Relaxed surfaces of Mg5In4Ga4Se17 (I-4)

Miller indices refer to the conventional cell with roughly a = 16.9 Å, c = 5.7 Å. A slab's termination, or an adsorbate's site, needn't be the most stable one. Unless it was free, the lattice is the bulk crystal's, which may come from another functional.

A (100) slab (8 Ga, 8 In, 10 Mg and 34 Se atoms), relaxed in r2SCAN+rVV10:
60
Lattice="5.7383 0 0 0 16.6832 0 0 0 30.2034" pbc="T T F"
Se 5.513 0.86 7.067
Se 0.156 5.071 7.174
Se 3.054 11.316 7.297
Mg 0.959 2.864 7.949
Mg 4.132 13.229 8.361
Se 2.704 15.361 8.479
In 1.174 6.703 8.682
Se 5.663 8.946 8.689
Ga 4.169 0.542 8.876
In 1.633 10.854 9.301
Se 2.936 2.486 9.626
Se 0.107 12.879 10.186
Se 3.115 6.197 10.292
Ga 1.515 14.777 10.471
Mg 4.348 8.412 10.845
Se 5.709 0.025 10.981
Ga 1.57 1.938 11.509
Se 3.025 10.482 11.491
Se 0.066 3.791 11.699
Se 2.98 14.219 12.293
In 1.606 5.828 12.401
Se 5.648 7.715 12.958
Ga 4.213 16.165 12.951
In 1.382 9.815 13.387
Se 2.792 1.349 13.48
Se 5.551 11.788 13.784
Mg 4.418 3.369 13.876
Mg 1.371 13.717 14.308
Se 3.129 5.482 14.405
Se 0.004 15.886 14.752
Se 2.873 9.139 15.451
Se 0.26 2.859 15.798
Mg 4.24 11.308 15.896
Mg 1.549 4.973 16.327
Se 2.682 13.237 16.419
Se 5.661 6.992 16.724
In 4.251 15.21 16.816
Se 2.779 0.627 17.245
Ga 1.343 8.86 17.252
In 4.475 2.514 17.802
Se 0.111 10.806 17.91
Se 2.935 4.551 18.504
Ga 4.439 6.403 18.694
Se 0.156 14.543 18.713
Se 2.84 8.317 19.222
Mg 1.479 16.613 19.358
Ga 4.385 10.248 19.732
Se 0.246 2.145 19.912
Se 2.976 12.146 20.017
Se 0.067 5.856 20.577
In 4.502 14.171 20.903
Ga 1.3 7.799 21.327
In 4.043 1.639 21.521
Se 2.794 16.079 21.515
Se 5.573 9.664 21.724
Mg 1.263 11.796 21.843
Mg 3.829 5.478 22.255
Se 0.185 13.709 22.907
Se 3.025 3.27 23.029
Se 2.644 7.482 23.136

A (211) slab (12 Ga, 12 In, 15 Mg and 51 Se atoms), relaxed in r2SCAN+rVV10 with the first 30 atoms held:
90
Lattice="12.1407 0 0 -2.0342 14.4608 0 0 0 27.5848" pbc="T T F"
Se 0.683 6.144 11.719
Se 6.309 8.169 11.758
In 1.298 8.693 11.993
Se -0.684 10.284 12.238
In 6.735 10.699 12.192
Se 4.685 12.276 12.353
Se -1.897 13.92 12.529
Se 5.486 1.183 12.773
Ga 0.722 1.758 12.864
Se 10.785 3.225 13.164
Mg 6.122 3.595 13.215
Se 4.039 5.036 13.23
Ga -0.729 5.674 13.573
Se 9.34 6.875 13.635
In 4.795 7.423 13.725
Mg 10.012 9.375 14.109
Se 2.64 8.8 14.208
Mg 3.358 11.261 14.301
Se 1.155 12.576 14.336
Se 7.981 10.857 14.415
Se 8.74 0.32 14.63
Mg 8.805 13.243 14.627
In 3.995 0.545 14.744
Se 1.773 1.943 14.989
Ga 9.424 2.521 15.216
Mg 2.669 4.372 15.253
Se 7.453 3.861 15.469
Se 0.57 5.929 15.571
Ga 8.085 6.171 15.551
Se 6.305 7.717 15.866
Se 7.805 4.957 7.095
Se 2.026 2.695 7.259
Se 0.744 6.925 7.589
Se 6.218 9.156 7.79
Se -0.618 10.864 7.932
In 2.342 5.108 7.959
In 7.787 7.289 8.062
Se 4.7 12.401 8.076
Se 5.448 1.805 8.604
Se 10.027 14.421 8.66
Mg 7.227 0.117 9.041
In 6.318 4.169 8.982
Ga -0.305 12.791 9.016
Ga 0.632 2.256 9.084
Se 10.735 3.574 9.071
Mg -0.735 6.118 9.42
Se 4.24 5.606 9.629
Mg 4.783 8.153 9.567
Se 2.498 9.316 9.806
Mg 10.225 10.004 9.937
Se 9.466 7.593 9.983
Se 8.067 11.528 10.114
In 3.364 11.74 10.064
Mg 4.015 1.303 10.629
Ga 8.759 13.74 10.621
Se 1.259 13.292 10.671
Ga 9.405 2.943 10.907
Se 8.831 0.627 11.021
Se 1.908 2.771 11.096
Se 7.646 4.452 11.322
Se -0.639 9.375 16.335
Se 4.917 11.427 16.393
In -0.011 11.909 16.534
In 5.299 13.963 16.686
Se 10.184 13.596 16.834
Se 5.291 1.064 16.986
Se 10.906 2.658 17.123
Ga -0.693 4.98 17.34
Se 4.132 4.396 17.401
Se 9.462 6.512 17.617
Mg 4.763 6.832 17.731
Se 2.782 8.356 17.936
Se 8.026 10.183 18.005
Mg 8.354 12.723 18.246
Ga 10.175 9.124 18.277
In 3.463 10.795 18.439
Mg 3.641 0.098 18.641
Mg 9.087 2.176 18.835
Se 1.233 12.064 18.876
In 2.336 3.59 18.955
Se 6.477 14.194 19.03
Mg 0.826 7.703 19.286
Ga 8.039 5.698 19.365
Se 0.33 5.168 19.515
Ga 6.502 9.436 19.619
Se 6.23 7.1 20.003
Se 2.087 1.417 20.052
Se 8.018 3.735 20.447
Se -1.126 8.813 20.371
Se 4.948 10.791 20.597

A (121) slab (12 Ga, 12 In, 15 Mg and 51 Se atoms), relaxed in r2SCAN+rVV10 with the first 30 atoms held:
90
Lattice="12.1407 0 0 2.0342 14.4608 0 0 0 27.609" pbc="T T F"
In 3.371 4.621 11.719
Se 2.045 2.345 11.829
Se 10.78 8.906 11.812
Se 5.298 0.307 12.029
Ga 12.192 10.812 11.982
In 6.79 2.378 12.079
Ga 10.063 0.202 12.602
Se 2.125 6.665 12.603
Mg 6.748 6.424 12.947
Se 10.893 12.612 12.885
Se 2.123 10.472 13.136
Ga 3.378 12.513 13.106
Se 5.422 4.25 13.26
Se 9.011 2.147 13.479
Se 5.154 8.273 13.736
In 6.668 10.376 13.684
Se 0 0 14.084
Ga 1.361 2.169 14.1
Se 8.951 6.022 14.2
In 10.165 8.322 14.308
Mg 6.697 14.386 14.45
Se 5.157 12.299 14.669
Se 12.003 3.873 14.869
Mg 1.302 6.076 14.925
Se 8.823 10.376 15.142
Se 3.331 1.965 15.448
Mg 1.451 10.093 15.652
Se 8.78 13.923 15.816
Mg 8.116 1.592 15.859
Se 12.146 8.026 15.89
Se 9.228 5.825 7.179
Se 4.387 1.076 7.287
Se 2.526 13.369 7.304
Se 5.941 11.274 7.41
Se 9.552 9.632 7.454
In 1.773 1.029 7.694
Ga 2.128 9.367 7.666
Ga 10.634 7.555 7.832
Se 0.953 3.308 8.026
In 7.302 13.195 7.955
Se 12.8 7.251 8.543
Ga 10.613 11.253 8.653
Mg 5.207 2.951 8.784
Se 9.697 13.414 8.937
Se 3.807 5.028 9.132
Se 7.563 2.748 9.589
In 8.862 5.049 9.595
Se 12.817 11.123 9.607
Ga 1.903 13.306 9.572
In 5.206 7.117 9.723
Mg 5.277 11.024 9.848
Se 3.662 9.053 9.889
Se 10.647 0.668 10.329
Mg 12.124 2.879 10.315
Se 7.566 7.136 10.599
Se 3.942 13.11 10.846
Mg 12.258 6.864 11.044
Se 7.404 10.741 11.233
Se 10.757 4.787 11.28
Mg 8.797 12.83 11.409
In 4.8 7.708 16.313
Se 12.085 12.149 16.338
Se 3.415 5.544 16.38
Ga 13.567 13.93 16.473
In 8.264 5.695 16.692
Se 6.871 3.472 16.98
Se 10.323 1.415 17.245
Ga 11.71 3.507 17.215
Se 3.21 9.494 17.343
Ga 2.553 1.434 17.665
Mg 8.324 9.775 17.663
Se 3.403 13.811 17.662
Se 6.925 7.571 17.826
In 7.764 13.581 18.169
Se 10.27 5.123 18.292
Se 6.562 11.379 18.626
Mg 8.851 3.007 18.71
Se 1.365 3.197 18.723
Mg 3.948 11.516 18.699
Ga 2.87 5.484 18.83
In 11.749 12.01 18.984
Mg 13.166 8.997 19.118
Se 10.486 9.795 19.092
Se 4.208 0.892 19.278
Mg 5.655 2.968 19.315
Se 1.098 6.63 19.771
Se 9.794 13.749 19.943
Se 4.706 5.054 20.182
Se 1.767 11.304 20.186
Se 7.8 1.628 20.564

A (321) slab (12 Ga, 12 In, 15 Mg and 51 Se atoms), relaxed in r2SCAN+rVV10 with the first 32 atoms held:
90
Lattice="12.1407 0 0 -3.3903 18.2612 0 0 0 24.907" pbc="T T F"
Se -0.54 10.2 10.533
Se 6.041 8.564 10.772
In 8.091 6.997 11.009
Se 7.665 4.438 11.219
Se 0.673 6.606 11.156
In 2.654 5.004 11.316
Se 9.018 0.767 11.708
Se 2.039 2.467 11.685
Ga 7.407 17.453 11.787
Mg 1.991 15.637 11.947
Se -0.108 17.224 11.867
Se 1.095 13.218 12.296
Se 6.775 15.196 12.284
Se 8.062 11.557 12.353
In 3.317 11.803 12.408
Ga 8.746 13.835 12.372
Se 2.511 9.349 12.618
Mg 10.161 10.067 12.733
Mg 4.714 8.067 12.911
Se 9.337 7.703 13.122
Mg -0.773 6.192 13.195
In 6.151 4.206 13.31
Se 5.395 1.771 13.424
Se 10.696 3.652 13.358
Se 3.996 5.659 13.434
Ga 0.627 2.474 13.598
Se 0 0 13.812
Mg 7.478 0.371 13.769
Se 3.452 16.187 13.942
Ga -1.312 16.766 13.886
Se -1.897 14.456 14.135
Se 4.685 12.82 14.374
Se 7.424 4.506 7.096
Se 8.998 0.199 7.453
Se 2.1 2.321 7.493
In 8.957 2.687 7.739
Se 2.84 9.056 7.687
Se 8.566 11.053 7.728
Se 6.87 14.637 7.975
Se 1.024 12.826 8.092
Se -0.056 16.394 8.099
In 3.713 0.639 8.259
Mg 2.975 11.359 8.638
Ga 8.446 13.198 8.618
Se 9.337 7.434 8.693
Se 3.8 5.164 8.995
Ga 9.897 9.721 9.04
Mg 6.099 3.947 9.142
In 4.267 7.683 9.108
Se 10.79 3.442 9.384
Mg -0.88 5.844 9.356
Mg 0.65 1.908 9.488
In 4.254 18.129 9.593
Se 5.583 1.491 9.785
Se 3.339 15.76 9.795
Se 8.649 17.644 9.757
Ga -1.425 16.464 9.978
Mg 5.449 14.404 10.074
Ga 0.158 12.55 10.173
Se 4.791 11.914 10.33
Se -2.023 13.964 10.29
In 6.684 11.206 14.587
Se -0.694 10.905 14.788
Se 6.333 8.631 14.855
In 1.231 9.239 14.893
Se 0.761 6.68 15.256
Se 2.021 3.216 15.418
Ga 9.393 3.388 15.384
Se 7.628 5.018 15.363
Mg 4.192 1.55 15.695
In 1.731 15.794 15.738
Se 8.794 1.144 15.904
Se -0.3 17.393 15.943
Mg 8.445 14.295 15.979
Ga 7.399 18.027 16.073
Mg 3.084 12.304 16.267
Mg 9.771 10.063 16.456
Se 6.666 15.879 16.499
Ga -1.052 6.525 16.734
In 4.557 8.153 16.654
Se 7.974 11.875 16.721
Ga 0.37 2.641 16.953
Se 2.652 9.891 17.003
Mg 5.842 4.301 17.156
Se 1.472 13.871 17.251
Se 10.712 4.205 17.403
Se 0.067 0.567 17.838
Se 5.271 2.056 17.807
Se 9.706 7.951 17.794
Se 4.314 6.141 17.983

A (101) slab (8 Ga, 8 In, 10 Mg and 34 Se atoms), relaxed in r2SCAN+rVV10 with the first 26 atoms held:
60
Lattice="12.1407 0 0 0.6781 12.1217 0 0 0 25.9582" pbc="T T F"
Ga 3.378 11.966 10.809
Se 10.215 0.019 10.977
Se 6.655 2.339 10.962
In 6.668 9.768 11.076
In 10.165 7.629 11.268
Mg 1.302 5.316 11.539
Se 2.123 10.063 11.547
Se 5.154 7.799 11.816
Se 8.951 5.539 12.231
Mg 8.116 0.81 12.356
Se 12.003 3.295 12.417
Ga 12.192 10.811 12.489
Se 3.331 1.31 12.596
Mg 6.748 6.381 13.241
Se 7.424 10.974 13.195
Se 10.78 9.108 13.362
Se 2.125 6.734 13.47
Ga 1.361 2.005 13.77
Se 5.422 4.249 13.767
Mg 5.341 11.915 14.287
Se 9.011 2.217 14.354
Se 0 0 14.598
Mg 12.235 7.484 14.783
Se 3.801 9.899 14.867
In 3.371 5.171 15.057
Se 7.467 7.938 15.15
Se 4.384 2.447 7.099
Se 4.028 7.83 8.068
Se 6.869 5.368 8.359
Mg 6.699 7.876 8.43
Ga 2.887 2.762 8.755
Se 10.388 3.272 8.801
Mg 5.675 1.327 8.945
Se 1.259 1.065 9.181
Se 5.192 11.205 9.416
Se 8.655 9.109 9.523
Mg 2.087 8.369 9.656
In 4.811 6.059 9.796
Se 12.213 6.831 9.823
In 8.372 4.12 10.122
Ga 11.477 2.025 10.454
Se 3.343 4.142 10.607
Se 10.749 5.587 15.426
In 6.825 3.082 15.685
Se 2.004 3.008 15.796
Ga 1.837 10.436 15.816
Ga 9.935 0.889 16.093
Se 9.379 10.946 16.261
Se 5.258 1.128 16.362
Mg 11.771 3.656 16.591
In 5.276 8.246 16.679
In 8.683 6.332 16.839
Se 0.695 8.847 17.073
Se 3.698 6.343 17.267
Mg 7.069 11.297 17.44
Ga 10.512 9.32 17.501
Se 7.463 4.329 17.788
Se 11.012 1.686 17.921
Se 5.792 9.651 18.683
Se 9.593 7.759 18.852
